Relaxed point defects in Si13Al4PC15N3 (P3)

Each is one defect in a periodic cell, named by the atoms that it adds and removes. Nearby atoms may have rearranged, and its site needn't be the most stable one. Unless it was free, the lattice is the bulk crystal's, which may come from another functional.

One interstitial C atom (Al12C46N9P3Si39, charge +1, atomic moments summing to 0.5 μB), loosely relaxed in r2SCAN:
109
Lattice="8.0112 4.6253 0 0 9.2505 0 0 0 15.13" pbc="T T T"
Si 2.668 4.633 0.002
C 2.673 1.546 1.804
C 5.334 6.173 1.831
C 8.01 10.786 1.812
C 2.67 4.63 1.903
C 8.004 4.629 1.888
C 2.667 7.716 1.949
C 5.371 9.251 1.854
C 0.003 3.092 1.954
C 5.337 3.085 1.97
Si 0.889 7.7 2.448
Si 3.605 9.234 2.408
Si 0.869 1.56 2.459
Si 3.573 3.091 2.497
Si 0.892 4.605 2.501
Si 6.223 4.607 2.496
Si 3.537 6.181 2.499
Si 6.252 7.717 2.485
Si 6.218 10.799 2.485
N 0.909 1.516 4.246
N 0.848 7.674 4.227
N 3.66 9.27 4.152
N 3.535 3.066 4.285
N 0.893 4.631 4.287
N 6.222 4.638 4.282
N 3.56 6.165 4.285
N 6.229 7.69 4.268
N 6.255 10.773 4.266
Al 1.862 9.199 4.653
Al 1.768 3.06 5.006
Al 4.435 4.618 4.995
Al 1.77 6.177 5.008
Al 7.13 6.158 4.985
Al 4.452 7.713 4.975
Al 7.121 9.235 4.994
Al 4.463 10.786 4.972
Al 7.105 12.325 4.981
C 2.3 9.115 6.465
C 1.753 3.055 6.99
C 4.405 4.619 6.964
C 1.742 6.174 6.99
C 7.075 6.156 6.961
C 4.496 7.665 6.96
C 7.112 9.238 6.973
C 4.481 10.813 6.955
C 7.038 12.307 6.956
C 1.292 9.246 7.305
Si 3.547 3.075 7.581
Si 0.873 4.616 7.589
Si 6.18 4.612 7.577
Si 3.537 6.168 7.582
Si 6.24 7.707 7.588
Si 3.781 9.253 7.572
Si 6.217 10.782 7.58
Si 0.743 1.687 7.725
Si 0.7 7.556 7.691
C 3.524 9.249 9.444
C 3.544 3.082 9.479
C 0.866 4.62 9.497
C 6.205 4.619 9.478
C 3.537 6.168 9.479
C 0.845 7.685 9.549
C 6.216 7.713 9.49
C 6.207 10.785 9.487
C 0.836 1.577 9.569
Si 2.648 1.556 10.086
Si 5.32 3.082 10.111
Si 2.652 4.627 10.097
Si 7.97 4.629 10.126
Si 5.32 6.17 10.083
Si 2.646 7.701 10.104
Si 5.319 9.252 10.103
Si 7.977 10.771 10.128
Si 7.976 7.738 10.166
C 2.657 1.545 11.96
C 5.325 3.088 12.031
C 2.657 4.63 11.99
C 7.988 4.63 12.009
C 5.325 6.171 11.961
C 2.654 7.716 12.024
C 5.319 9.255 11.991
C 7.989 10.79 11.987
C 7.988 7.723 12.062
Si 1.792 3.083 12.613
Si 4.435 4.659 12.612
Si 1.746 6.158 12.611
Si 7.08 6.162 12.622
Si 4.458 7.702 12.608
Si 1.762 9.285 12.609
Si 7.098 9.284 12.626
Si 4.414 10.788 12.609
Si 7.127 12.328 12.622
C 1.908 3.047 14.504
C 4.42 4.773 14.51
C 1.668 6.092 14.505
C 7.004 6.094 14.513
C 4.575 7.669 14.501
C 1.748 9.401 14.503
C 7.094 9.397 14.501
C 4.341 10.718 14.501
C 7.243 12.292 14.513
P 2.665 1.556 15.087
Al 5.33 3.089 15.113
Si 8.004 4.633 15.123
P 5.33 6.178 15.101
Al 2.66 7.715 15.094
Al 8.004 7.719 15.101
Si 5.35 9.256 15.108
P 8.003 10.796 15.092

One interstitial C atom (Al12C46N9P3Si39, charge +3, atomic moments summing to 0.6 μB), loosely relaxed in r2SCAN:
109
Lattice="8.0112 4.6253 0 0 9.2505 0 0 0 15.13" pbc="T T T"
Si 0.007 0.01 0.002
Si 2.674 4.625 0.003
Si 5.345 9.257 0.005
C 2.675 1.555 1.832
C 0.006 6.178 1.827
C 5.346 6.177 1.822
C 0.005 0.01 1.894
C 2.678 4.636 1.901
C 5.349 9.262 1.905
C 0.006 3.094 1.963
C 5.346 3.094 1.971
C 2.681 7.728 1.971
Si 0.875 1.558 2.486
Si 3.583 3.098 2.49
Si 0.894 4.615 2.48
Si 6.237 4.618 2.483
Si 3.552 6.19 2.486
Si 0.914 7.729 2.484
Si 6.253 7.721 2.486
Si 3.57 9.25 2.498
Si 6.218 10.811 2.49
N 0.906 1.535 4.273
N 3.553 3.082 4.302
N 0.895 4.651 4.266
N 6.238 4.653 4.27
N 3.58 6.172 4.27
N 0.887 7.71 4.269
N 6.22 7.701 4.273
N 3.58 9.297 4.313
N 6.249 10.792 4.302
Al 1.759 3.089 4.946
Al 7.133 9.23 4.946
Al 7.137 12.361 4.95
Al 4.463 4.648 4.95
Al 1.791 6.178 4.965
Al 7.13 6.173 4.981
Al 4.454 7.715 4.976
Al 1.783 9.252 4.975
Al 4.473 10.823 4.979
C 1.743 3.076 6.931
C 4.455 4.651 6.93
C 1.782 6.164 6.945
C 7.139 9.212 6.931
C 7.147 12.351 6.929
C 7.118 6.156 6.963
C 4.457 7.711 6.951
C 1.785 9.254 6.95
C 4.468 10.816 7.179
Si 3.469 3.222 7.42
Si 6.401 10.782 7.416
Si 0.897 4.631 7.534
Si 3.556 6.185 7.54
Si 0.912 7.715 7.54
Si 0.876 1.528 7.563
Si 6.233 4.623 7.561
Si 6.229 7.689 7.564
Si 3.513 9.161 7.607
C 4.785 11.356 8.592
C 3.701 2.897 9.382
C 0.881 4.604 9.439
C 3.568 6.14 9.45
C 0.865 7.705 9.449
C 6.007 10.82 9.389
C 0.888 1.544 9.467
C 6.243 4.643 9.475
C 6.236 7.711 9.468
C 3.516 9.168 9.491
Si 0.009 0.01 10.099
Si 2.663 4.665 10.079
Si 0.033 6.181 10.063
Si 5.345 6.181 10.087
Si 2.64 7.656 10.124
Si 8.005 7.696 10.113
Si 5.278 9.169 10.125
Si 2.633 10.696 10.109
Si 5.413 3.21 10.246
C 7.974 10.788 11.921
C 2.681 4.593 11.95
C 5.338 6.168 11.956
C 2.656 7.687 12.026
C 8.009 7.708 12.02
C 0.001 9.249 11.984
C 5.328 9.245 11.99
C 2.672 10.781 11.96
C 5.342 3.09 12.073
Si 1.798 3.058 12.612
Si 4.446 4.672 12.634
Si 1.748 6.14 12.597
Si 7.099 6.155 12.616
Si 4.465 7.69 12.624
Si 1.773 9.267 12.623
Si 7.107 9.266 12.612
Si 4.422 10.768 12.629
Si 7.16 12.333 12.633
C 1.916 3.04 14.5
C 4.425 4.776 14.51
C 1.671 6.08 14.493
C 7.017 6.091 14.503
C 4.582 7.669 14.508
C 1.761 9.395 14.507
C 7.095 9.397 14.5
C 4.348 10.717 14.51
C 7.26 12.291 14.509
P 2.672 1.549 15.101
Al 0 3.089 15.11
Al 5.341 3.09 15.114
P 5.344 6.18 15.101
Al 2.67 7.714 15.113
P 8.008 10.796 15.099

One interstitial C atom (Al12C46N9P3Si39, charge -1, atomic moments summing to 0.6 μB), loosely relaxed in r2SCAN:
109
Lattice="8.0112 4.6253 0 0 9.2505 0 0 0 15.13" pbc="T T T"
Si 0.01 0.015 0.018
Al 5.277 3.046 0.048
Si 2.663 4.602 0.02
Al 2.672 7.737 0.008
C 3.019 1.992 1.178
C 5.339 6.166 1.847
C 8.009 10.785 1.849
C 0.003 0.007 1.931
C 2.661 4.642 1.939
C 5.312 9.264 1.927
C 0.012 3.065 1.999
C 2.675 7.713 2.001
C 5.381 12.346 2.037
C 2.617 10.722 2.438
Si 0.897 4.599 2.525
Si 6.242 4.604 2.535
Si 3.535 6.172 2.526
Si 0.905 7.716 2.523
Si 6.242 7.717 2.513
Si 6.214 10.808 2.531
Si 3.584 3.09 2.561
Si 0.827 1.528 2.662
Si 3.556 9.186 2.666
N 0.887 4.631 4.305
N 6.232 4.654 4.318
N 3.579 6.153 4.309
N 0.868 7.691 4.303
N 6.21 7.69 4.299
N 6.243 10.766 4.311
N 0.831 1.52 4.43
N 3.589 3.134 4.391
N 3.586 9.192 4.434
Al 1.793 3.076 5.029
Al 1.785 6.157 5.016
Al 7.118 9.23 5.018
Al 4.445 10.797 5.034
Al 7.104 12.33 5.015
Al 4.463 4.635 5.052
Al 7.09 6.167 5.068
Al 4.46 7.671 5.064
Al 1.77 9.228 5.055
C 1.775 3.07 6.994
C 4.451 4.622 7.006
C 1.778 6.153 6.984
C 7.105 6.154 7.008
C 4.453 7.684 7.007
C 1.772 9.231 7.006
C 7.114 9.231 6.983
C 4.447 10.778 6.997
C 7.114 12.322 6.983
Si 0.881 1.533 7.582
Si 3.561 3.078 7.58
Si 0.886 4.611 7.58
Si 6.226 4.617 7.591
Si 3.56 6.16 7.593
Si 0.887 7.698 7.587
Si 6.227 7.694 7.59
Si 3.559 9.234 7.582
Si 6.225 10.782 7.579
C 0.88 1.536 9.48
C 3.562 3.083 9.481
C 0.885 4.619 9.484
C 6.23 4.618 9.482
C 3.556 6.167 9.483
C 0.888 7.7 9.492
C 6.229 7.697 9.473
C 3.56 9.238 9.48
C 6.229 10.786 9.483
Si 5.345 3.089 10.091
Si 2.673 4.633 10.078
Si 8.004 4.622 10.088
Si 5.339 6.162 10.081
Si 2.671 7.703 10.102
Si 7.997 7.705 10.088
Si 5.348 9.234 10.07
Si 2.667 10.788 10.057
Si 8.008 10.788 10.091
C 2.67 1.547 11.928
C 5.357 9.227 11.945
C 5.351 3.096 11.993
C 8 4.626 11.98
C 2.675 4.65 11.959
C 5.337 6.163 11.969
C 2.674 7.707 12.018
C 7.99 7.71 11.989
C 8.01 10.796 11.977
Si 1.778 3.115 12.512
Si 4.476 10.772 12.502
Si 4.445 4.645 12.613
Si 1.762 6.162 12.622
Si 7.099 6.157 12.609
Si 4.476 7.701 12.608
Si 1.766 9.265 12.565
Si 7.118 9.275 12.609
Si 7.138 12.33 12.627
C 1.863 3.095 14.342
C 4.411 10.69 14.323
C 1.749 9.387 14.446
C 4.421 4.75 14.524
C 1.681 6.102 14.527
C 7.015 6.09 14.514
C 4.579 7.66 14.513
C 7.099 9.384 14.521
C 7.235 12.298 14.534
P 2.697 1.593 14.758
Al 0.016 3.072 15.125
P 5.336 6.162 15.115
Si 5.325 9.262 15.127
P 8.007 10.801 15.117

One interstitial Si atom (Al12C45N9P3Si40, charge +4), relaxed in r2SCAN:
109
Lattice="8.0112 4.6253 0 0 9.2505 0 0 0 15.13" pbc="T T T"
Si 0.004 0.007 0.02
Al 0 3.091 0.002
Al 5.34 3.093 0
Si 2.678 4.632 0.019
Al 2.672 7.713 0.003
Si 5.346 9.258 0.018
C 2.672 1.546 1.839
C 0 6.169 1.834
C 5.341 6.171 1.834
C 0 0.002 1.913
C 2.672 4.628 1.907
C 5.342 9.254 1.908
C 0.002 3.085 1.978
C 5.342 3.086 1.974
C 2.671 7.711 1.982
Si 0.874 1.551 2.493
Si 3.579 3.096 2.493
Si 0.89 4.606 2.489
Si 6.225 4.607 2.491
Si 3.546 6.173 2.493
Si 0.906 7.716 2.492
Si 6.248 7.718 2.489
Si 3.56 9.232 2.492
Si 6.215 10.802 2.489
N 0.903 1.525 4.301
N 3.545 3.072 4.282
N 0.886 4.638 4.275
N 6.224 4.638 4.28
N 3.576 6.148 4.282
N 0.874 7.697 4.3
N 6.214 7.697 4.276
N 3.557 9.262 4.3
N 6.246 10.776 4.276
Al 1.778 3.095 4.949
Al 1.791 6.148 4.95
Al 7.106 6.166 4.95
Al 4.453 7.689 4.949
Al 1.778 9.236 4.93
Al 4.464 10.802 4.949
Al 7.095 12.329 4.949
Al 4.448 4.611 4.978
Al 7.119 9.238 4.966
C 1.786 3.094 6.94
C 1.791 6.128 6.941
C 7.089 6.156 6.942
C 4.462 7.672 6.941
C 4.461 10.801 6.94
C 7.087 12.321 6.939
C 4.445 4.61 6.968
C 1.776 9.235 7.015
C 7.117 9.237 6.953
Si 0.805 1.669 7.426
Si 0.81 7.565 7.418
Si 3.714 9.237 7.421
Si 0.877 4.614 7.55
Si 6.231 10.776 7.549
Si 3.564 3.085 7.557
Si 6.214 4.615 7.557
Si 3.563 6.147 7.558
Si 6.236 7.711 7.55
Si 1.778 9.237 8.833
C 0.919 1.486 9.46
C 3.574 3.102 9.471
C 0.897 4.616 9.462
C 6.201 4.618 9.471
C 3.569 6.143 9.473
C 6.228 7.697 9.462
C 0.918 7.757 9.463
C 3.498 9.246 9.464
C 6.222 10.797 9.462
Si 2.669 4.623 10.116
Si 5.34 6.166 10.106
Si 7.99 7.744 10.132
Si 5.382 9.25 10.115
Si 7.992 10.759 10.099
Si 5.339 12.332 10.131
Si 2.746 1.672 10.209
Si 7.852 4.628 10.227
Si 2.752 7.573 10.25
C 2.674 1.551 12.007
C 0.007 3.078 12.022
C 5.341 3.087 12.034
C 2.671 4.628 11.995
C 8.004 4.63 12.036
C 0.008 6.182 11.954
C 5.342 6.17 11.969
C 5.329 9.254 11.983
C 2.676 7.705 12.076
Si 4.449 4.658 12.637
Si 7.12 9.286 12.622
Si 1.803 3.095 12.653
Si 1.757 6.14 12.653
Si 7.088 6.17 12.654
Si 4.495 7.698 12.654
Si 1.779 9.283 12.654
Si 4.446 10.79 12.652
Si 7.133 12.318 12.652
C 1.913 3.045 14.524
C 4.43 4.774 14.517
C 1.676 6.09 14.523
C 7.017 6.095 14.525
C 4.588 7.669 14.524
C 1.758 9.396 14.522
C 7.1 9.399 14.506
C 4.349 10.716 14.523
C 7.256 12.292 14.522
P 2.671 1.551 15.117
P 0.001 6.177 15.115
P 5.341 6.175 15.119

One interstitial Si atom (Al12C45N9P3Si40, charge +3, atomic moments summing to 0.2 μB), relaxed in r2SCAN:
109
Lattice="8.0112 4.6253 0 0 9.2505 0 0 0 15.13" pbc="T T T"
Si 0.003 0.012 0.014
Si 2.676 4.636 0.015
Si 5.344 9.263 0.013
C 2.67 1.549 1.838
C 5.34 6.174 1.832
C 8.01 10.798 1.835
C 2.67 4.632 1.906
C 8.01 4.631 1.91
C 5.34 9.257 1.908
C 0 3.088 1.976
C 5.34 3.089 1.972
C 2.67 7.714 1.978
Si 0.873 1.553 2.495
Si 3.577 3.098 2.493
Si 0.888 4.609 2.49
Si 6.225 4.609 2.491
Si 3.546 6.176 2.492
Si 0.905 7.72 2.494
Si 6.246 7.72 2.491
Si 3.558 9.234 2.494
Si 6.213 10.805 2.491
N 0.904 1.523 4.299
N 3.544 3.071 4.28
N 0.886 4.638 4.275
N 6.225 4.638 4.278
N 3.576 6.149 4.279
N 0.875 7.699 4.299
N 6.214 7.697 4.276
N 3.555 9.262 4.299
N 6.245 10.776 4.277
Al 1.777 3.092 4.959
Al 4.448 4.611 4.983
Al 1.791 6.149 4.959
Al 7.108 6.164 4.96
Al 4.452 7.69 4.959
Al 1.778 9.235 4.955
Al 7.119 9.238 4.976
Al 4.462 10.8 4.96
Al 7.098 12.33 4.959
C 1.79 3.085 6.942
C 1.794 6.12 6.94
C 7.092 6.145 6.946
C 4.464 7.663 6.944
C 4.464 10.794 6.943
C 7.088 12.315 6.94
C 4.448 4.603 6.964
C 1.779 9.223 7.026
C 7.12 9.231 6.957
Si 0.809 1.661 7.444
Si 0.807 7.549 7.445
Si 3.72 9.232 7.444
Si 3.568 3.079 7.564
Si 0.882 4.609 7.56
Si 6.213 4.603 7.563
Si 3.563 6.137 7.564
Si 6.238 7.703 7.557
Si 6.234 10.773 7.562
Si 1.785 9.239 8.849
C 0.913 1.489 9.456
C 3.578 3.1 9.471
C 0.902 4.61 9.465
C 6.202 4.611 9.473
C 3.567 6.14 9.473
C 0.919 7.746 9.467
C 6.228 7.69 9.462
C 3.516 9.237 9.464
C 6.224 10.793 9.466
Si 2.669 4.617 10.107
Si 5.341 6.164 10.101
Si 7.991 7.743 10.127
Si 5.385 9.251 10.109
Si 7.987 10.749 10.085
Si 5.338 12.324 10.122
Si 2.752 1.668 10.198
Si 7.858 4.635 10.222
Si 2.759 7.587 10.242
C 0.006 6.185 11.949
C 2.674 1.554 12.003
C 0.004 3.082 12.022
C 5.341 3.088 12.031
C 2.669 4.631 11.993
C 8.002 4.631 12.036
C 5.341 6.173 11.969
C 5.33 9.257 11.983
C 2.673 7.709 12.074
Si 1.8 3.096 12.643
Si 4.449 4.661 12.627
Si 1.754 6.148 12.643
Si 7.088 6.173 12.645
Si 4.491 7.703 12.643
Si 1.777 9.286 12.639
Si 7.119 9.289 12.611
Si 4.444 10.791 12.642
Si 7.136 12.321 12.645
C 1.91 3.05 14.521
C 4.427 4.778 14.514
C 1.674 6.095 14.52
C 7.015 6.101 14.523
C 4.585 7.674 14.521
C 1.757 9.402 14.517
C 7.097 9.405 14.506
C 4.347 10.722 14.521
C 7.252 12.297 14.522
P 2.669 1.556 15.113
Al 5.337 3.097 15.125
P 5.339 6.179 15.113
Al 2.669 7.719 15.125
Al 8.009 7.722 15.126
P 8.01 10.806 15.111

One interstitial P atom (Al12C45N9P4Si39, charge +5), relaxed in r2SCAN:
109
Lattice="8.0112 4.6253 0 0 9.2505 0 0 0 15.13" pbc="T T T"
Si 0.004 0.007 0.024
Al 0.001 3.09 0.005
Al 5.339 3.093 0.004
Si 2.679 4.632 0.022
Al 2.672 7.714 0.006
Si 5.345 9.258 0.019
C 2.672 1.547 1.841
C -0.001 6.168 1.834
C 5.341 6.171 1.835
C 0 0.003 1.916
C 2.672 4.629 1.908
C 5.344 9.253 1.91
C 0.002 3.086 1.98
C 5.342 3.087 1.976
C 2.671 7.711 1.986
Si 0.874 1.552 2.489
Si 3.579 3.096 2.492
Si 0.891 4.606 2.488
Si 6.225 4.607 2.491
Si 3.547 6.172 2.493
Si 0.905 7.715 2.487
Si 6.247 7.717 2.489
Si 3.562 9.232 2.486
Si 6.215 10.803 2.488
N 0.903 1.525 4.307
N 3.545 3.072 4.283
N 0.887 4.638 4.277
N 6.224 4.638 4.283
N 3.577 6.147 4.284
N 0.874 7.697 4.306
N 6.214 7.696 4.278
N 3.557 9.261 4.306
N 6.245 10.776 4.278
Al 1.78 3.097 4.942
Al 1.793 6.146 4.942
Al 7.104 6.165 4.943
Al 4.454 7.687 4.942
Al 1.778 9.234 4.894
Al 4.465 10.805 4.942
Al 7.092 12.329 4.941
Al 4.448 4.61 4.973
Al 7.119 9.237 4.959
C 1.789 3.094 6.94
C 1.794 6.127 6.941
C 7.087 6.153 6.943
C 4.461 7.668 6.943
C 4.461 10.804 6.94
C 7.083 12.323 6.939
C 4.445 4.61 6.968
C 7.116 9.236 6.952
C 1.776 9.232 7.078
Si 0.799 1.68 7.408
Si 0.801 7.55 7.398
Si 3.729 9.238 7.402
Si 0.874 4.613 7.541
Si 6.237 7.712 7.542
Si 6.232 10.774 7.541
Si 3.566 3.088 7.556
Si 6.209 4.615 7.556
Si 3.565 6.144 7.557
P 1.777 9.233 8.832
C 0.954 1.431 9.437
C 0.945 7.805 9.443
C 3.436 9.249 9.443
C 3.573 3.101 9.471
C 0.901 4.616 9.457
C 6.203 4.618 9.471
C 3.568 6.145 9.473
C 6.226 7.693 9.457
C 6.22 10.8 9.458
Si 5.336 3.085 10.138
Si 2.674 4.622 10.123
Si 5.338 6.161 10.111
Si 7.975 7.769 10.144
Si 5.409 9.25 10.125
Si 7.982 10.74 10.107
Si 2.75 1.681 10.22
Si 7.843 4.628 10.24
Si 2.757 7.564 10.265
C 0.012 6.189 11.949
C 2.672 1.549 12.008
C 0.01 3.073 12.017
C 5.342 3.087 12.034
C 2.671 4.629 11.996
C 8.006 4.631 12.039
C 5.342 6.171 11.969
C 5.322 9.255 11.979
C 2.676 7.707 12.079
Si 4.449 4.658 12.643
Si 7.12 9.288 12.621
Si 1.808 3.096 12.659
Si 1.761 6.14 12.66
Si 7.085 6.169 12.661
Si 4.495 7.695 12.661
Si 1.779 9.284 12.664
Si 4.445 10.795 12.658
Si 7.131 12.321 12.659
C 1.913 3.045 14.525
C 4.429 4.774 14.519
C 1.676 6.09 14.524
C 7.018 6.095 14.526
C 4.588 7.67 14.524
C 1.759 9.397 14.525
C 7.099 9.399 14.502
C 4.349 10.716 14.524
C 7.256 12.293 14.523
P 2.671 1.551 15.12
P 0.002 6.178 15.115
P 5.341 6.175 15.121

One interstitial P atom (Al12C45N9P4Si39, charge +4, atomic moments summing to 0.5 μB), relaxed in r2SCAN:
109
Lattice="8.0112 4.6253 0 0 9.2505 0 0 0 15.13" pbc="T T T"
Si 0.004 0.007 0.018
Al 0 3.091 0.001
Al 5.339 3.092 -0.001
Si 2.677 4.632 0.018
Al 2.671 7.713 0
Si 5.345 9.258 0.018
C 2.671 1.546 1.839
C 0 6.171 1.837
C 5.341 6.171 1.834
C 0.001 0.003 1.913
C 2.671 4.629 1.908
C 5.341 9.254 1.911
C 0.002 3.085 1.98
C 5.342 3.087 1.974
C 2.671 7.713 1.983
Si 0.875 1.551 2.493
Si 3.579 3.096 2.492
Si 0.89 4.607 2.49
Si 6.226 4.607 2.491
Si 3.546 6.174 2.493
Si 0.906 7.719 2.494
Si 6.247 7.718 2.491
Si 3.559 9.233 2.493
Si 6.215 10.803 2.49
N 0.904 1.525 4.306
N 3.545 3.073 4.281
N 0.887 4.64 4.277
N 6.225 4.638 4.281
N 3.575 6.149 4.283
N 0.876 7.701 4.308
N 6.214 7.697 4.278
N 3.556 9.263 4.306
N 6.246 10.777 4.278
Al 1.779 9.238 4.931
Al 1.779 3.097 4.95
Al 4.448 4.612 4.978
Al 1.791 6.15 4.955
Al 7.105 6.165 4.952
Al 4.452 7.69 4.952
Al 7.119 9.239 4.969
Al 4.465 10.804 4.951
Al 7.096 12.33 4.953
C 1.79 3.097 6.939
C 1.791 6.128 6.945
C 7.089 6.155 6.944
C 4.462 7.672 6.945
C 4.464 10.807 6.939
C 7.084 12.322 6.943
C 4.446 4.613 6.966
C 7.117 9.237 6.957
C 1.778 9.239 7.064
Si 0.799 1.689 7.434
Si 0.793 7.54 7.448
Si 3.74 9.245 7.435
Si 3.567 3.089 7.56
Si 0.878 4.615 7.552
Si 6.211 4.613 7.562
Si 3.563 6.145 7.565
Si 6.236 7.71 7.552
Si 6.232 10.778 7.552
P 1.788 9.254 8.816
C 0.942 1.447 9.429
C 0.942 7.794 9.442
C 3.46 9.245 9.439
C 3.577 3.105 9.469
C 0.904 4.609 9.458
C 6.201 4.613 9.472
C 3.566 6.14 9.475
C 6.225 7.688 9.46
C 6.214 10.8 9.456
Si 2.671 4.62 10.116
Si 5.338 6.161 10.105
Si 7.974 7.782 10.141
Si 5.422 9.257 10.12
Si 7.962 10.712 10.099
Si 5.337 12.33 10.13
Si 2.754 1.677 10.199
Si 7.855 4.616 10.217
Si 2.743 7.574 10.241
C 2.673 1.548 11.997
C 0.006 3.075 12.022
C 5.341 3.084 12.032
C 2.67 4.627 11.995
C 8.005 4.627 12.029
C 0.007 6.18 11.954
C 5.342 6.169 11.968
C 5.328 9.251 11.984
C 2.674 7.704 12.07
Si 1.804 3.092 12.649
Si 4.449 4.657 12.635
Si 1.756 6.141 12.65
Si 1.778 9.28 12.647
Si 7.119 9.285 12.621
Si 4.444 10.788 12.648
Si 7.135 12.317 12.649
Si 7.088 6.167 12.651
Si 4.492 7.696 12.651
C 1.912 3.044 14.522
C 4.429 4.773 14.516
C 1.675 6.089 14.522
C 7.018 6.095 14.523
C 4.587 7.669 14.523
C 1.759 9.397 14.518
C 7.098 9.398 14.51
C 4.348 10.716 14.521
C 7.255 12.292 14.522
P 2.671 1.551 15.115
P 0 6.177 15.115
P 5.34 6.174 15.116

N in place of one Al atom (Al11C45N10P3Si39, charge +2), loosely relaxed in r2SCAN:
108
Lattice="8.0112 4.6253 0 0 9.2505 0 0 0 15.13" pbc="T T T"
Si 0.034 0.028 0.022
Si 2.727 4.657 0.005
P 0.05 6.131 0.012
P 5.321 6.251 0.011
Si 5.299 9.23 0.028
N 7.778 7.741 0.106
C 7.934 7.726 1.658
C 2.655 1.553 1.811
C 5.312 6.18 1.835
C 8.003 10.8 1.828
C 2.67 4.623 1.88
C 7.988 4.624 1.887
C 5.307 9.273 1.896
C 5.331 3.091 1.957
C 2.649 7.716 1.96
Si 0.854 1.545 2.42
Si 0.882 4.622 2.429
Si 3.572 3.094 2.504
Si 6.208 4.608 2.506
Si 3.515 6.184 2.51
Si 0.892 7.723 2.509
Si 6.176 7.732 2.473
Si 3.529 9.236 2.508
Si 6.196 10.814 2.509
N 0.865 1.574 4.189
N 0.857 4.605 4.196
N 6.225 7.705 4.226
N 3.534 3.073 4.267
N 6.216 4.645 4.269
N 3.557 6.153 4.27
N 0.852 7.702 4.27
N 3.54 9.275 4.269
N 6.232 10.785 4.27
Al 1.763 3.083 4.979
Al 4.438 4.616 5.008
Al 1.76 6.159 4.986
Al 7.109 6.171 4.986
Al 4.43 7.711 4.995
Al 7.109 9.247 4.987
Al 1.755 9.257 4.984
Al 4.443 10.796 5.009
Al 7.098 12.337 5.011
C 1.774 3.075 6.945
C 7.118 6.16 6.949
C 7.12 9.242 6.949
C 4.447 4.616 6.965
C 1.774 6.157 6.953
C 4.45 7.701 6.955
C 1.772 9.245 6.952
C 4.448 10.784 6.965
C 7.113 12.327 6.969
Si 0.884 1.539 7.554
Si 3.558 3.079 7.557
Si 0.889 4.619 7.553
Si 6.228 4.622 7.563
Si 3.558 6.162 7.559
Si 0.884 7.707 7.562
Si 6.234 7.708 7.555
Si 3.559 9.246 7.558
Si 6.228 10.788 7.563
C 0.893 1.537 9.469
C 3.567 3.082 9.471
C 0.901 4.623 9.467
C 6.233 4.626 9.479
C 3.567 6.172 9.483
C 0.891 7.709 9.493
C 6.244 7.711 9.473
C 3.566 9.242 9.479
C 6.233 10.79 9.477
Si 0.017 3.087 10.06
Si 2.683 4.626 10.067
Si 8.007 4.635 10.085
Si 0.001 6.159 10.069
Si 5.357 6.175 10.069
Si 2.673 7.71 10.091
Si 5.352 9.252 10.075
Si 2.677 10.792 10.053
Si 5.347 12.336 10.081
C 0.04 3.09 11.999
C 2.7 4.634 11.998
C 8.007 4.646 12.033
C 0.004 6.149 11.987
C 5.373 6.191 11.983
C 2.672 7.713 12.034
C 5.362 9.25 12.012
C 2.686 10.791 11.955
C 5.355 12.34 12.021
Si 1.823 3.08 12.558
Si 4.489 4.668 12.585
Si 1.771 6.156 12.595
Si 7.139 6.223 12.607
Si 4.47 7.71 12.6
Si 7.15 9.226 12.595
Si 1.787 9.283 12.595
Si 4.447 10.791 12.578
Si 7.152 12.318 12.596
C 1.983 3.044 14.467
C 4.516 4.797 14.493
C 1.69 6.065 14.503
C 4.537 7.686 14.512
C 1.758 9.399 14.502
C 4.358 10.738 14.486
C 7.259 12.255 14.497
C 7.117 6.385 14.624
C 7.182 9.126 14.61
Al 5.361 3.094 15.117
Al 2.64 7.712 15.116
P 2.676 10.768 15.113
